Relaxed structures: MgS/ZnS0.5Se0.5 on ZnSe(110)

Each layer is strained to the substrate's lattice, and an alloy is one quasirandom cell.

Bulk ZnS0.5Se0.5, strained in its (110) plane (8 S, 8 Se and 16 Zn atoms), relaxed in r2SCAN+rVV10:
32
Lattice="7.9861 0 0 0 11.294 0 0 0 7.6514" pbc="T T T"
S 1.977 4.218 0.937
S 6.012 4.217 0.933
Zn 0.004 5.555 0.898
S 1.975 9.936 0.933
Se 6.006 9.941 0.936
Zn 3.92 11.285 0.893
Zn 0.068 0.052 0.952
Zn 3.993 5.489 0.952
S 0.023 1.464 2.848
Zn 6.065 2.807 2.803
Se 3.969 7.04 2.85
Zn 1.993 8.519 2.801
Se 3.976 1.471 2.851
Zn 1.928 2.869 2.865
Se 0.019 7.043 2.852
Zn 5.987 8.45 2.868
Zn 0.004 0.12 4.784
S 1.971 4.212 4.802
Se 6.009 4.225 4.799
Zn 0.072 5.622 4.848
Zn 3.915 5.55 4.786
Se 1.977 9.936 4.801
Se 6.011 9.938 4.804
Zn 3.991 0.054 4.85
S 0.019 1.466 6.715
S 3.972 1.469 6.718
Zn 1.992 2.805 6.7
S 0.025 7.037 6.719
Se 3.975 7.046 6.714
Zn 6.066 8.381 6.699
Zn 5.992 2.743 6.753
Zn 1.927 8.451 6.758

A superlattice of the two layers (32 Mg, 48 S, 16 Se and 32 Zn atoms), relaxed in r2SCAN:
128
Lattice="7.9861 0 0 0 11.294 0 0 0 31.2604" pbc="T T T"
S 1.981 4.156 0.987
S 6.002 4.152 1.019
Mg 7.984 5.59 1.001
S 1.982 9.85 1.012
S 6 9.846 1.008
Mg 3.992 11.252 0.981
Mg 7.983 11.274 0.977
Mg 3.992 5.538 1.075
S 0 1.344 3.003
S 3.991 1.343 2.998
Mg 1.992 2.748 2.988
Mg 5.992 2.745 3.012
S 3.993 6.999 3.028
S 7.984 6.997 2.996
Mg 1.994 8.408 2.994
Mg 5.99 8.412 2.99
S 1.996 4.172 4.978
S 5.989 4.174 4.993
Mg 0 5.583 4.988
Mg 3.992 5.583 5.01
S 1.996 9.819 4.989
S 5.989 9.821 4.986
Mg 0 11.227 4.993
Mg 3.992 11.228 4.99
S 0.001 1.351 6.984
S 3.992 1.353 6.979
Mg 1.996 2.762 6.974
Mg 5.991 2.76 6.983
S 0.001 6.998 6.979
S 3.992 7.001 6.994
Mg 1.996 8.41 6.984
Mg 5.99 8.408 6.975
S 1.996 4.172 8.969
S 5.991 4.174 8.973
Mg 0.001 5.584 8.97
Mg 3.993 5.582 8.978
S 1.996 9.824 8.975
S 5.991 9.827 8.96
Mg 0.001 11.235 8.979
Mg 3.993 11.233 8.97
Mg 5.991 8.41 10.945
S 0.001 1.344 10.981
S 3.994 1.346 10.965
Mg 1.997 2.753 10.959
Mg 5.991 2.755 10.962
S 0.001 6.999 10.96
S 3.994 7.002 10.963
Mg 1.997 8.41 10.968
S 1.998 4.171 12.944
S 5.99 4.171 12.948
Mg 0.004 5.575 12.945
Mg 3.991 5.578 12.948
S 5.992 9.818 12.935
S 1.997 9.815 12.967
Mg 0.004 11.229 12.985
Mg 3.992 11.226 12.96
S 3.982 1.375 14.939
S 0.016 6.978 14.944
S 3.981 6.975 14.949
Mg 5.991 8.367 14.9
S 0.015 1.378 14.972
Mg 1.998 2.799 14.961
Mg 5.991 2.775 14.953
Mg 1.999 8.42 14.975
Zn 0.006 5.611 16.846
Zn 3.995 5.586 16.846
Zn 3.927 0.034 16.858
Zn 0.071 0.084 16.925
S 1.989 4.303 16.909
S 6.003 4.304 16.874
S 1.986 9.989 16.885
Se 6.004 9.99 16.879
Zn 6.062 2.879 18.74
S 0.024 1.531 18.795
Se 3.978 1.536 18.797
Zn 1.934 2.938 18.827
Se 0.021 7.104 18.8
Se 3.971 7.104 18.771
Zn 5.989 8.511 18.816
Zn 1.995 8.582 18.753
Zn 0.004 0.182 20.735
Se 6.01 4.283 20.749
Zn 3.919 5.616 20.721
Zn 3.994 0.117 20.801
S 1.975 4.275 20.766
Zn 0.073 5.682 20.801
Se 1.978 9.997 20.756
Se 6.012 9.996 20.759
S 0.018 1.525 22.671
S 3.972 1.526 22.676
Zn 5.991 2.805 22.712
Zn 1.991 2.864 22.664
S 0.024 7.096 22.676
Se 3.976 7.105 22.66
Zn 6.067 8.445 22.662
Zn 1.926 8.51 22.716
Zn 3.918 0.05 24.51
S 6.012 4.277 24.548
Zn 0.005 5.615 24.511
S 1.973 9.994 24.548
Zn 0.066 0.111 24.562
S 1.979 4.28 24.552
Zn 3.996 5.554 24.56
Se 6.005 9.997 24.56
Zn 6.063 2.871 26.426
Zn 1.991 8.578 26.422
S 0.022 1.529 26.453
Se 3.975 1.534 26.466
Zn 1.927 2.935 26.485
Se 0.016 7.103 26.469
Se 3.967 7.098 26.467
Zn 5.982 8.511 26.501
Zn 0.002 0.181 28.383
S 1.969 4.277 28.43
Se 6.006 4.289 28.427
Zn 3.916 5.619 28.416
Se 1.976 10 28.42
Se 6.008 10.001 28.447
Zn 3.99 0.12 28.465
Zn 0.066 5.691 28.471
S 0.007 1.518 30.306
S 3.978 1.52 30.338
Zn 1.989 2.838 30.307
S 0.01 7.124 30.335
Se 3.982 7.127 30.34
Zn 5.988 2.791 30.367
Zn 1.926 8.5 30.368
Zn 6.059 8.474 30.366
